Relaxed point defects in HfLi2O3 (C2/c)

Each is one defect in a periodic cell, named by the atoms that it adds and removes. Nearby atoms may have rearranged, and its site needn't be the most stable one. Unless it was free, the lattice is the bulk crystal's, which may come from another functional.

One O vacancy (Hf16Li32O47, charge -2, atomic moments summing to 1.3 μB), loosely relaxed in r2SCAN:
95
Lattice="4.1084 0 -9.8997 -10.7269 0 -0.0442 -3.3093 8.9672 -4.972" pbc="T T T"
Li -2.115 8.325 -13.78
Li 0.271 6.744 -13.608
Li -7.847 8.328 -13.565
O -4.071 5.158 -12.518
O 1.243 5.172 -12.433
O -6.915 6.72 -12.415
O -1.546 6.725 -12.423
O -9.736 8.313 -12.32
O -4.355 8.28 -12.346
Li -5.988 5.176 -11.294
Li -0.744 2.314 -11.18
Hf -3.39 3.688 -11.207
Li -0.692 5.189 -11.218
Li -3.38 6.792 -11.23
Hf -6.064 8.144 -11.186
Hf -0.748 8.172 -11.178
Li -6.088 2.35 -11.138
Hf 1.936 3.651 -11.136
Li -8.786 6.798 -11.142
O -5.114 3.864 -10.098
O 0.218 3.802 -9.983
O -7.769 8.258 -10.013
O -2.465 8.299 -9.988
O -5.374 0.706 -9.864
O 0.002 0.652 -9.877
O -2.555 2.233 -9.948
O -7.925 2.297 -9.931
O -2.725 5.149 -9.869
O -8.147 5.191 -9.89
O -5.254 6.721 -9.946
O 0.063 6.726 -9.913
Li -7.06 3.9 -8.885
Li -7.132 6.649 -8.761
Hf -1.7 0.789 -8.697
Li -4.325 2.137 -8.737
Li -1.782 3.796 -8.696
Hf -9.853 5.303 -8.72
Hf -4.443 5.275 -8.681
Li 0.995 2.175 -8.618
Li -1.81 6.655 -8.628
Li -9.927 8.271 -8.61
Li -4.497 8.257 -8.64
Hf -6.958 1.097 -8.482
O -6.181 5.134 -7.582
O -3.387 0.643 -7.544
O 1.912 0.721 -7.456
O -0.833 5.166 -7.512
O -9.003 6.727 -7.489
O -0.941 2.24 -7.441
O -9.222 3.838 -7.386
O -3.792 3.76 -7.43
O -3.644 6.722 -7.436
O -11.846 8.288 -7.384
O -6.432 8.275 -7.425
Hf -5.649 3.383 -6.447
Li -2.875 2.304 -6.267
Li -8.071 5.12 -6.337
Li -5.462 6.703 -6.251
Hf -8.126 8.123 -6.256
Li -0.108 0.684 -6.181
Li -8.283 2.343 -6.193
Hf -0.181 3.691 -6.185
Li -10.894 6.833 -6.215
Li -3.075 5.122 -6.078
Hf -2.882 8.193 -6.109
Li -5.553 0.58 -6.041
O -7.233 3.773 -5.066
O -9.82 8.284 -5.078
O -4.682 2.183 -4.998
O -1.884 3.828 -5.008
O -7.307 6.682 -5.049
O -12.719 6.765 -4.955
O -4.542 8.279 -5.017
O -2.098 0.676 -4.903
O 0.674 2.247 -4.935
O -10.204 5.165 -4.925
O -4.757 5.169 -4.941
O -7.494 0.616 -4.832
Hf -6.416 5.254 -3.85
Li -6.52 2.131 -3.791
Li -9.1 3.808 -3.843
Li -3.82 3.805 -3.828
Hf -11.899 5.324 -3.75
Li -9.131 6.615 -3.788
Hf -9.216 0.792 -3.721
Hf -3.815 0.83 -3.747
Li -1.135 2.166 -3.704
O -5.508 0.659 -2.574
O -0.2 0.682 -2.515
O -8.358 2.24 -2.514
O -2.993 2.24 -2.492
O -11.207 3.822 -2.457
O -5.789 3.798 -2.47
Li -7.62 0.672 -1.184
Li -2.169 0.676 -1.157

One O vacancy (Hf16Li32O47, charge -4), loosely relaxed in r2SCAN:
95
Lattice="4.1084 0 -9.8997 -10.7269 0 -0.0442 -3.3093 8.9672 -4.972" pbc="T T T"
Li -2.091 8.337 -13.775
Li 0.245 6.752 -13.589
Li -7.928 8.351 -13.484
O -4.066 5.165 -12.533
O 1.235 5.193 -12.417
O -6.883 6.716 -12.419
O -1.547 6.733 -12.411
O -4.315 8.276 -12.36
O -9.731 8.276 -12.32
Li -5.904 5.187 -11.38
Li -0.739 2.313 -11.186
Hf -3.371 3.696 -11.221
Li -0.684 5.214 -11.229
Li -3.329 6.791 -11.237
Hf -6.022 8.139 -11.183
Hf -0.731 8.21 -11.175
Li -6.076 2.366 -11.109
Hf 1.939 3.648 -11.127
Li -8.799 6.801 -11.101
O -5.105 3.897 -10.17
O -2.54 2.227 -9.961
O 0.21 3.799 -9.984
O -5.234 6.722 -9.958
O -7.737 8.233 -10.034
O -2.48 8.301 -9.97
O 0.025 0.646 -9.899
O -5.338 0.711 -9.878
O -7.905 2.332 -9.911
O -2.709 5.147 -9.889
O -8.18 5.214 -9.868
O 0.045 6.726 -9.9
Li -7.049 3.909 -8.899
Li -7.118 6.647 -8.801
Hf -1.678 0.786 -8.71
Li -4.324 2.112 -8.711
Hf -4.458 5.238 -8.684
Hf -9.895 5.308 -8.718
Li 1.037 2.193 -8.597
Li -1.866 3.795 -8.642
Li -1.86 6.657 -8.62
Li -4.508 8.233 -8.627
Li -10.01 8.26 -8.523
Hf -6.91 1.192 -8.401
O -3.342 0.627 -7.551
O -6.184 5.172 -7.582
O -3.742 3.756 -7.454
O -0.875 5.17 -7.498
O -9.035 6.731 -7.484
O 1.862 0.723 -7.432
O -0.941 2.24 -7.442
O -9.267 3.854 -7.378
O -3.643 6.713 -7.446
O -11.851 8.281 -7.369
O -6.425 8.255 -7.441
Hf -5.697 3.292 -6.527
Li -7.989 5.096 -6.418
Li -2.919 2.287 -6.288
Li -5.434 6.695 -6.267
Hf -8.109 8.112 -6.273
Li -0.015 0.685 -6.244
Li -8.286 2.369 -6.218
Hf -0.203 3.694 -6.174
Li -10.908 6.838 -6.193
Li -3.098 5.111 -6.082
Hf -2.9 8.204 -6.08
Li -5.556 0.57 -6.033
O -7.27 3.769 -5.052
O -7.306 6.666 -5.068
O -9.799 8.279 -5.086
O -4.704 2.15 -5.019
O -1.905 3.833 -4.986
O -4.587 8.232 -5.047
O -2.09 0.68 -4.901
O 0.657 2.252 -4.923
O -10.228 5.168 -4.916
O -4.711 5.215 -4.911
O -12.719 6.78 -4.935
O -7.503 0.583 -4.76
Li -9.031 3.809 -3.909
Hf -6.398 5.243 -3.878
Hf -3.82 0.833 -3.759
Li -6.533 2.115 -3.821
Li -3.828 3.797 -3.833
Li -9.117 6.609 -3.809
Hf -9.235 0.783 -3.708
Li -1.143 2.167 -3.698
Hf -11.917 5.335 -3.729
O -5.503 0.651 -2.579
O -0.227 0.685 -2.493
O -8.358 2.24 -2.515
O -2.995 2.24 -2.492
O -11.213 3.829 -2.45
O -5.763 3.795 -2.493
Li -2.161 0.684 -1.152
Li -7.687 0.671 -1.121

One O vacancy (Hf16Li32O47, charge -3, atomic moments summing to 0.6 μB), loosely relaxed in r2SCAN:
95
Lattice="4.1084 0 -9.8997 -10.7269 0 -0.0442 -3.3093 8.9672 -4.972" pbc="T T T"
Li -2.095 8.331 -13.781
Li 0.26 6.749 -13.598
Li -7.883 8.339 -13.522
O -4.076 5.154 -12.528
O 1.232 5.185 -12.428
O -6.902 6.72 -12.414
O -1.555 6.727 -12.418
O -4.33 8.279 -12.352
O -9.744 8.282 -12.302
Li -5.964 5.182 -11.321
Li -0.743 2.315 -11.187
Hf -3.39 3.694 -11.211
Li -0.688 5.19 -11.229
Li -3.369 6.795 -11.233
Hf -6.045 8.143 -11.183
Hf -0.746 8.172 -11.174
Li -6.093 2.353 -11.13
Hf 1.936 3.645 -11.134
Li -8.789 6.801 -11.127
O -5.116 3.874 -10.116
O -2.551 2.229 -9.953
O 0.21 3.799 -9.983
O -5.228 6.725 -9.963
O -7.75 8.238 -10.019
O -2.475 8.303 -9.979
O 0.023 0.647 -9.887
O -5.374 0.717 -9.854
O -7.91 2.319 -9.93
O -2.715 5.145 -9.878
O -8.169 5.21 -9.883
O 0.037 6.722 -9.896
Li -7.039 3.909 -8.915
Li -7.129 6.646 -8.775
Hf -1.682 0.787 -8.706
Li -4.307 2.117 -8.716
Li -1.799 3.794 -8.693
Hf -9.874 5.304 -8.717
Hf -4.445 5.275 -8.684
Li 1.028 2.184 -8.612
Li -1.822 6.653 -8.625
Li -9.952 8.265 -8.581
Li -4.502 8.257 -8.629
Hf -6.923 1.156 -8.429
O -3.355 0.631 -7.552
O -6.173 5.165 -7.6
O -0.862 5.168 -7.505
O -9.016 6.728 -7.488
O 1.923 0.734 -7.443
O -0.941 2.239 -7.442
O -3.801 3.746 -7.444
O -9.251 3.849 -7.378
O -3.636 6.72 -7.441
O -11.841 8.293 -7.374
O -6.423 8.262 -7.429
Hf -5.684 3.324 -6.502
Li -8.034 5.108 -6.379
Li -2.908 2.296 -6.274
Li -5.45 6.698 -6.26
Hf -8.113 8.118 -6.267
Li -0.09 0.686 -6.186
Li -8.3 2.362 -6.214
Hf -0.197 3.692 -6.182
Li -10.895 6.837 -6.204
Li -3.094 5.117 -6.077
Hf -2.889 8.2 -6.096
Li -5.571 0.571 -6.013
O -7.233 3.762 -5.076
O -7.308 6.669 -5.059
O -9.806 8.282 -5.083
O -4.697 2.163 -5
O -1.902 3.833 -4.998
O -4.564 8.249 -5.039
O -2.088 0.68 -4.903
O 0.67 2.251 -4.932
O -10.221 5.165 -4.919
O -4.734 5.198 -4.92
O -12.718 6.777 -4.943
O -7.491 0.606 -4.814
Li -9.084 3.806 -3.863
Hf -6.41 5.248 -3.862
Hf -3.815 0.836 -3.753
Li -6.513 2.127 -3.799
Li -3.827 3.794 -3.837
Li -9.13 6.61 -3.799
Hf -9.216 0.786 -3.719
Li -1.137 2.166 -3.697
Hf -11.914 5.33 -3.733
O -5.506 0.655 -2.575
O -0.206 0.686 -2.505
O -8.358 2.24 -2.515
O -2.994 2.24 -2.493
O -11.209 3.826 -2.455
O -5.782 3.794 -2.481
Li -7.635 0.674 -1.165
Li -2.162 0.686 -1.149

One O vacancy (Hf16Li32O47, charge -1, atomic moments summing to 0.8 μB), loosely relaxed in r2SCAN:
95
Lattice="4.1084 0 -9.8997 -10.7269 0 -0.0442 -3.3093 8.9672 -4.972" pbc="T T T"
Li -7.767 8.295 -13.663
Li -2.429 8.282 -13.613
O -4.105 5.165 -12.474
O 1.285 5.161 -12.474
O -6.918 6.722 -12.426
O -1.572 6.719 -12.388
O -9.754 8.279 -12.374
O -4.387 8.291 -12.349
Li -6.089 2.309 -11.206
Li -0.765 2.338 -11.167
Hf 1.938 3.666 -11.165
Li -6.106 5.161 -11.172
Li -8.787 6.798 -11.195
Li -3.409 6.796 -11.154
Hf -6.093 8.149 -11.178
Hf -0.732 8.142 -11.159
Hf -3.447 3.697 -11.136
Li -0.849 5.14 -11.072
O -5.174 3.753 -10.046
O 0.243 3.8 -9.995
O -10.64 6.72 -9.951
O -7.809 8.285 -10.019
O -2.44 8.293 -10.003
O -5.417 0.676 -9.864
O -0.057 0.674 -9.851
O -2.604 2.225 -9.938
O 2.755 2.228 -9.927
O -2.679 5.129 -9.876
O -8.113 5.16 -9.904
O -5.301 6.718 -9.922
Li -6.967 3.763 -8.868
Li -7.186 6.677 -8.766
Hf -7.124 0.822 -8.707
Hf -1.778 0.815 -8.7
Li -4.47 2.176 -8.698
Li 0.913 2.165 -8.685
Hf -9.814 5.278 -8.719
Hf -4.484 5.304 -8.659
Li -1.79 6.625 -8.687
Li -9.845 8.281 -8.691
Li -4.479 8.284 -8.651
Li -1.9 3.805 -8.591
O -3.474 0.656 -7.523
O 1.887 0.665 -7.497
O -6.305 2.222 -7.476
O -0.799 5.154 -7.504
O -8.994 6.721 -7.473
O -3.583 6.763 -7.454
O -0.958 2.231 -7.44
O -9.173 3.792 -7.405
O -3.724 3.767 -7.43
O -11.783 8.308 -7.431
O -6.438 8.309 -7.395
Li -8.127 2.353 -6.275
Hf -5.482 3.737 -6.28
Li -10.835 6.817 -6.255
Li -5.489 0.711 -6.215
Li -0.108 0.673 -6.199
Li -2.85 2.32 -6.215
Hf -0.14 3.65 -6.201
Li -8.285 5.16 -6.156
Li -2.829 5.179 -6.203
Li -5.394 6.819 -6.182
Hf -8.131 8.136 -6.235
Hf -2.778 8.155 -6.22
O -7.182 3.849 -5.106
O -9.856 8.288 -5.076
O -4.492 8.295 -5.051
O -4.596 2.242 -4.998
O 0.699 2.236 -4.957
O -1.833 3.82 -5.03
O -12.67 6.736 -5.016
O -7.343 6.741 -4.952
O -7.462 0.674 -4.931
O -2.106 0.662 -4.894
O -10.142 5.147 -4.944
O -4.772 5.175 -4.87
Hf -9.172 0.823 -3.764
Hf -3.836 0.838 -3.75
Li -6.506 2.193 -3.757
Li -3.798 3.804 -3.77
Hf -11.853 5.31 -3.778
Li -1.136 2.149 -3.723
Li -9.214 3.797 -3.723
Hf -6.481 5.282 -3.747
Li -3.817 6.64 -3.713
Li -9.153 6.652 -3.742
O -5.53 0.668 -2.57
O -0.151 0.688 -2.549
O -2.99 2.244 -2.502
O -8.347 2.25 -2.545
O -11.178 3.809 -2.473
O -5.836 3.788 -2.452
Li -7.484 0.697 -1.309
Li -2.179 0.684 -1.23

One O vacancy (Hf16Li32O47), loosely relaxed in r2SCAN:
95
Lattice="4.1084 0 -9.8997 -10.7269 0 -0.0442 -3.3093 8.9672 -4.972" pbc="T T T"
Li -7.761 8.29 -13.66
Li -2.399 8.294 -13.642
O -4.099 5.154 -12.483
O 1.26 5.16 -12.462
O -6.923 6.721 -12.424
O -1.564 6.721 -12.406
O -9.747 8.292 -12.372
O -4.394 8.287 -12.344
Li -6.097 2.32 -11.187
Li -0.736 2.312 -11.162
Hf -3.417 3.665 -11.168
Hf 1.942 3.671 -11.155
Li -6.091 5.156 -11.175
Li -0.753 5.154 -11.158
Li -8.788 6.796 -11.198
Li -3.404 6.806 -11.19
Hf -6.098 8.146 -11.177
Hf -0.732 8.15 -11.166
O -7.951 2.246 -9.954
O -5.124 3.809 -10.02
O 0.233 3.805 -9.987
O -7.807 8.282 -10.008
O -2.44 8.287 -10
O -5.42 0.674 -9.873
O -2.592 2.232 -9.934
O -2.713 5.133 -9.871
O -8.108 5.158 -9.888
O -5.288 6.714 -9.918
O 0.089 6.723 -9.919
O -0.061 0.677 -9.849
Li -7.079 3.793 -8.767
Li -7.171 6.69 -8.763
Hf -7.129 0.819 -8.703
Hf -1.772 0.812 -8.687
Li -4.451 2.193 -8.693
Li 0.914 2.165 -8.668
Li -1.745 3.797 -8.705
Hf -9.811 5.293 -8.715
Hf -4.433 5.304 -8.683
Li -1.747 6.65 -8.687
Li -9.806 8.286 -8.721
Li -4.466 8.282 -8.672
O -3.476 0.664 -7.513
O 1.89 0.672 -7.501
O -6.303 2.243 -7.465
O -0.797 5.155 -7.511
O -8.998 6.729 -7.471
O -3.626 6.731 -7.457
O -0.948 2.234 -7.442
O -9.154 3.802 -7.405
O -3.754 3.81 -7.391
O -11.812 8.29 -7.423
O -6.445 8.305 -7.388
Li -5.457 0.677 -6.226
Li -0.123 0.672 -6.19
Li -8.154 2.341 -6.25
Li -2.809 2.315 -6.205
Hf -5.479 3.681 -6.24
Hf -0.133 3.655 -6.202
Li -8.271 5.16 -6.159
Li -2.821 5.158 -6.201
Li -10.843 6.806 -6.249
Li -5.469 6.856 -6.184
Hf -8.157 8.15 -6.23
Hf -2.788 8.156 -6.211
O -7.184 3.832 -5.093
O -9.868 8.29 -5.068
O -4.611 2.236 -5.002
O 0.707 2.239 -4.953
O -1.827 3.813 -5.026
O -12.694 6.728 -5.011
O -7.34 6.742 -4.968
O -4.5 8.296 -5.046
O -7.472 0.67 -4.923
O -2.1 0.66 -4.894
O -10.155 5.154 -4.938
O -4.796 5.157 -4.921
Hf -9.184 0.816 -3.763
Hf -11.868 5.304 -3.767
Hf -6.501 5.302 -3.756
Hf -3.811 0.823 -3.74
Li -6.502 2.149 -3.733
Li -1.13 2.162 -3.718
Li -9.212 3.799 -3.735
Li -3.823 3.804 -3.738
Li -3.818 6.65 -3.734
Li -9.182 6.65 -3.75
O -5.522 0.674 -2.576
O -0.162 0.675 -2.547
O -8.35 2.237 -2.523
O -2.991 2.242 -2.492
O -11.177 3.809 -2.463
O -5.824 3.797 -2.46
Li -7.532 0.677 -1.269
Li -2.176 0.687 -1.24

One O vacancy (Hf42Li84O125, charge +2), loosely relaxed in r2SCAN:
251
Lattice="12.7811 0 -4.9056 -0.7992 0 14.8717 5.991 -13.4508 4.983" pbc="T T T"
O 13.234 -3.811 -2.491
O 10.424 -2.244 -2.43
O 7.576 -0.688 -2.373
Hf 13.907 -5.308 -1.192
Li 11.253 -3.8 -1.21
Li 8.555 -2.171 -1.19
Hf 5.873 -0.827 -1.202
Hf 11.238 -0.821 -1.182
O 14.876 -9.636 0
O 12.206 -5.159 -0.016
O 6.691 -2.256 0.047
O 12.078 -2.24 0.05
O 4.15 -0.663 -0.048
O 9.535 -0.686 -0.021
O 17.38 -11.234 0.081
O 11.952 -8.31 0.086
O 14.748 -6.725 0.059
O 9.239 -3.82 0.113
Hf 10.245 -8.147 1.245
Li 10.307 -5.158 1.205
Hf 2.162 -3.667 1.247
Li 2.176 -0.67 1.238
Hf 18.25 -12.659 1.312
Li 15.528 -11.342 1.28
Li 12.892 -9.671 1.279
Hf 15.54 -8.146 1.309
Li 7.545 -6.821 1.281
Li 12.888 -6.784 1.279
Li 4.836 -5.17 1.281
Hf 7.533 -3.684 1.279
Hf 12.905 -3.658 1.284
Li 4.849 -2.334 1.258
Li 10.209 -2.333 1.288
Li 7.468 -0.694 1.31
O 8.555 -8.282 2.424
O 16.542 -12.788 2.489
O 13.714 -11.229 2.527
O 13.853 -8.306 2.482
O 5.658 -6.736 2.536
O 11.072 -6.719 2.494
O 5.826 -3.832 2.453
O 11.203 -3.812 2.45
O 8.344 -2.262 2.531
O 2.999 -2.244 2.489
O 10.922 -9.647 2.565
O 16.249 -9.649 2.617
O 2.839 -5.165 2.553
O 8.204 -5.183 2.605
O 13.607 -5.156 2.585
O 0.18 -0.65 2.563
O 5.535 -0.666 2.55
O 10.88 -0.687 2.601
Li 9.294 -6.586 3.586
Li 9.184 -12.792 3.744
Li 11.856 -11.173 3.727
Li 6.477 -11.142 3.731
Hf 9.2 -9.815 3.676
Li 11.946 -8.276 3.691
Li 3.777 -6.614 3.668
Li 3.802 -3.817 3.743
Li 1.153 -2.197 3.734
Li 6.508 -2.187 3.737
Hf 3.841 -0.833 3.722
Li 14.548 -12.803 3.781
Li 17.183 -11.146 3.8
Hf 14.525 -9.828 3.771
Li 14.536 -6.629 3.776
Hf 6.501 -5.309 3.757
Hf 11.897 -5.289 3.754
Li 9.163 -3.825 3.789
Li 11.853 -2.179 3.771
Hf 9.174 -0.841 3.765
Li 6.366 -8.313 3.908
O 7.556 -9.578 4.917
O 12.839 -9.639 4.944
O 10.194 -5.187 4.916
O 4.771 -5.148 4.91
O 2.147 -0.717 4.92
O 7.462 -0.675 4.929
O 10.036 -11.175 4.985
O 15.357 -11.227 5.03
O 9.977 -8.247 5.015
O 12.746 -6.712 4.997
O 1.824 -3.813 5.018
O 9.995 -2.263 5.007
O 4.676 -2.24 4.967
O 7.174 -12.762 5.055
O 12.537 -12.781 5.081
O 17.912 -12.777 5.118
O 4.53 -8.346 5.126
O 15.263 -8.318 5.069
O 7.197 -6.761 5.104
O 7.179 -3.834 5.076
O 12.553 -3.809 5.076
Li 11.114 -9.67 6.037
Hf 8.379 -8.081 6.085
Li 5.299 -6.64 6.056
Li 5.616 -0.684 6.12
Hf 10.818 -12.621 6.23
Li 8.098 -11.193 6.188
Hf 13.576 -8.133 6.249
Li 11.028 -6.737 6.223
Li 2.746 -5.151 6.226
Li 13.585 -5.152 6.213
Hf 10.83 -3.685 6.236
Hf 5.463 -3.647 6.222
Li 2.782 -2.335 6.205
Li 8.168 -2.34 6.244
Li 0.087 -0.696 6.236
Hf 16.188 -12.652 6.274
Li 13.53 -11.319 6.252
Li 5.094 -9.859 6.305
Li 10.787 -0.695 6.287
Li 16.116 -9.676 6.354
Li 7.969 -5.161 6.405
O 9.13 -12.753 7.438
O 14.477 -12.793 7.441
O 6.209 -11.104 7.425
O 11.851 -8.287 7.363
O 3.762 -3.816 7.387
O 9.131 -3.816 7.414
O 0.943 -2.249 7.446
O 11.663 -11.198 7.469
O 17.032 -11.222 7.515
O 8.553 -9.497 7.523
O 3.638 -6.744 7.456
O 8.851 -6.712 7.538
O 14.384 -6.727 7.494
O 6.158 -5.178 7.526
O 11.505 -5.19 7.545
O 6.316 -2.25 7.462
O 11.667 -2.26 7.49
O 8.852 -0.67 7.531
O 14.227 -9.64 7.555
O 3.482 -0.711 7.562
Li 7.169 -12.912 8.747
Li 12.555 -12.766 8.675
Hf 12.486 -9.765 8.7
Li 12.5 -6.648 8.726
Hf 4.443 -5.295 8.696
Hf 9.814 -5.294 8.726
Li 1.782 -3.8 8.681
Li 12.517 -3.814 8.705
Li 9.813 -2.18 8.716
Li 4.456 -2.15 8.711
Hf 1.746 -0.839 8.711
Hf 7.144 -0.817 8.697
Li 17.764 -12.785 8.823
Li 9.952 -11.246 8.792
Li 15.161 -11.131 8.758
Li 9.583 -8.277 8.845
Li 15.146 -8.286 8.791
Li 7.092 -3.765 8.755
Hf 7.135 -9.99 8.863
Li 4.156 -8.271 8.924
Li 7.182 -6.473 8.875
O 5.39 -9.587 9.795
O 10.766 -9.646 9.853
O 16.159 -9.644 9.925
O 5.295 -6.723 9.92
O 2.745 -5.166 9.871
O 13.471 -5.16 9.9
O 8.097 -5.14 9.903
O 2.584 -2.252 9.946
O 0.04 -0.68 9.857
O 5.431 -0.69 9.868
O 10.786 -0.683 9.905
O 10.51 -12.786 10.027
O 15.862 -12.788 10.045
O 7.955 -11.307 9.987
O 13.327 -11.199 9.952
O 7.781 -8.338 9.963
O 13.163 -8.285 10.019
O 10.6 -6.736 9.969
O 5.134 -3.812 10.003
O 10.489 -3.818 10.029
O 7.961 -2.24 9.951
Hf 14.153 -12.623 11.204
Li 11.487 -11.291 11.201
Li 16.823 -11.282 11.231
Li 14.119 -9.643 11.221
Hf 11.452 -8.159 11.185
Hf 6.093 -8.139 11.182
Li 3.435 -6.761 11.233
Li 14.14 -6.801 11.21
Li 11.449 -5.168 11.214
Li 6.077 -5.144 11.224
Hf 3.428 -3.662 11.182
Hf 8.783 -3.656 11.203
Li 0.728 -2.345 11.173
Li 6.106 -2.313 11.19
Li 11.465 -2.339 11.198
Li 3.375 -0.687 11.211
Li 8.783 -0.688 11.197
Hf 8.841 -12.725 11.251
Li 6.083 -11.409 11.341
Li 8.729 -9.674 11.311
Li 8.817 -6.761 11.253
O 4.402 -8.301 12.339
O 1.719 -3.818 12.343
O 7.096 -12.803 12.366
O 12.45 -12.779 12.371
O 17.794 -12.78 12.413
O 9.613 -11.23 12.433
O 9.745 -8.316 12.359
O 15.12 -8.29 12.407
O 6.946 -6.734 12.408
O 12.275 -6.734 12.438
O 7.078 -3.808 12.371
O 4.243 -2.245 12.427
O 14.97 -11.205 12.455
O 6.786 -9.661 12.456
O 12.147 -9.654 12.485
O 4.116 -5.164 12.483
O 9.469 -5.161 12.498
O 1.416 -0.673 12.47
Li 7.786 -8.293 13.647
Li 2.392 -2.169 13.649
Hf -0.291 -0.829 13.634
Li 10.448 -12.795 13.705
Li 15.806 -12.777 13.702
Li 7.767 -11.163 13.685
Li 13.114 -11.159 13.683
Hf 5.076 -9.787 13.662
Hf 10.455 -9.807 13.667
Hf 15.776 -9.793 13.698
Li 13.082 -8.293 13.699
Li 5.08 -6.649 13.69
Li 10.441 -6.649 13.657
Hf 2.407 -5.302 13.66
Hf 7.761 -5.302 13.669
Li 5.075 -3.807 13.675
O 8.745 -9.648 14.828
O 6.059 -5.174 14.842
O 5.901 -11.209 14.901
O 11.26 -11.234 14.914
O 3.228 -6.733 14.903
O 8.612 -6.731 14.884
O 0.542 -2.24 14.88
O 8.426 -12.787 14.986
O 13.797 -12.783 14.999
O 5.761 -8.3 14.971
O 3.08 -3.813 14.963
Hf 6.707 -12.645 16.138
Li 9.422 -11.317 16.099
Li 6.751 -9.636 16.117
Hf 12.081 -12.665 16.163
Hf 4.058 -8.156 16.152
O 10.378 -12.787 17.335
O 7.553 -11.21 17.373
O 4.721 -9.645 17.475
